Relaxed crystal structures

Cs3MnBr5 (I4/mcm), relaxed in r2SCAN+U+rVV10:
{"group": "I4/mcm", "cell": {"a": 9.447, "c": 15.492}, "sites": [["Cs", "4a", 0, 0, 0.25], ["Cs", "8h", 0.1553, 0.6553, 0], ["Mn", "4b", 0, 0.5, 0.25], ["Br", "4c", 0, 0, 0], ["Br", "16l", 0.15, 0.65, 0.3462]]}

Mn3Br8 (C2/c), relaxed in r2SCAN+U+rVV10:
{"group": "C2/c", "cell": {"a": 13.077, "b": 7.485, "c": 13.077, "beta": 109.54}, "sites": [["Mn", "4a", 0, 0, 0], ["Mn", "4c", 0.25, 0.25, 0], ["Mn", "4e", 0, 0.7568, 0.25], ["Br", "8f", 0.1266, 0.2566, 0.1117], ["Br", "8f", 0.1173, 0.7722, 0.1245], ["Br", "8f", 0.1246, 0.9814, 0.8757], ["Br", "8f", 0.1323, 0.479, 0.8723]]}

MnBr2 (P-3), relaxed in r2SCAN+U+rVV10:
{"group": "P-3", "cell": {"a": 10.208, "c": 6.166}, "sites": [["Mn", "6g", 0.2832, 0.8574, 0.0039], ["Mn", "1b", 0, 0, 0.5], ["Br", "6g", 0.1943, 0.2412, 0.2558], ["Br", "6g", 0.4759, 0.0961, 0.2403], ["Br", "2d", "1/3", "2/3", 0.2471]]}

MnBr2 (P-3), relaxed in r2SCANh:
{"group": "P-3", "cell": {"a": 10.217, "c": 6.252}, "sites": [["Mn", "6g", 0.2817, 0.8577, 0.0045], ["Mn", "1b", 0, 0, 0.5], ["Br", "6g", 0.193, 0.2393, 0.2545], ["Br", "6g", 0.4752, 0.0958, 0.234], ["Br", "2d", "1/3", "2/3", 0.2413]]}

MnBr2 (P-3m1), relaxed in r2SCAN+U+rVV10:
{"group": "P-3m1", "cell": {"a": 11.577, "c": 6.176}, "sites": [["Mn", "6g", 0.3312, 0, 0], ["Mn", "2d", "1/3", "2/3", 0.0102], ["Mn", "1b", 0, 0, 0.5], ["Br", "6i", 0.1128, 0.2256, 0.2555], ["Br", "6i", 0.4454, 0.8908, 0.2466], ["Br", "6i", 0.7777, 0.5554, 0.239]]}

MnBr2 (R-3m), relaxed in r2SCAN+U+rVV10:
{"group": "R-3m", "cell": {"a": 3.861, "c": 18.773}, "sites": [["Mn", "3a", 0, 0, 0], ["Br", "6c", 0, 0, 0.2525]]}

MnBr2 (R3m), relaxed in r2SCAN+U+rVV10:
{"group": "R3m", "cell": {"a": 15.559, "c": 19.034}, "sites": [["Mn", "3a", 0, 0, 0.016], ["Mn", "9b", 0.9211, 0.0789, 0.483], ["Mn", "9b", 0.8385, 0.1615, 0.3053], ["Mn", "9b", 0.7506, 0.2494, 0.1276], ["Mn", "18c", -0.0021, 0.7391, 0.1459], ["Br", "3a", 0, 0, 0.8857], ["Br", "9b", 0.0872, 0.9128, 0.0611], ["Br", "9b", 0.8315, 0.1685, 0.5543], ["Br", "9b", 0.9156, 0.0844, 0.7309], ["Br", "18c", -0.0081, 0.2469, 0.3924], ["Br", "3a", 0, 0, 0.394], ["Br", "9b", 0.0851, 0.9149, 0.5526], ["Br", "9b", 0.1703, 0.8297, 0.7276], ["Br", "9b", 0.9155, 0.0845, 0.2198], ["Br", "18c", 0.3404, 0.9158, 0.559]]}

MnBr2 (R-3), relaxed in r2SCAN+U+rVV10:
{"group": "R-3", "cell": {"a": 13.422, "c": 18.915}, "sites": [["Mn", "3b", 0, 0, 0.5], ["Mn", "6c", 0, 0, 0.3176], ["Mn", "9e", 0.5, 0, 0], ["Mn", "18f", 0.1644, 0.8526, 0.9952], ["Br", "18f", 0.1667, 0.1782, 0.0851], ["Br", "18f", 0.4939, 0.8254, 0.0809], ["Br", "18f", 0.838, 0.5046, 0.0812], ["Br", "18f", 0.3386, 0.0052, 0.078]]}
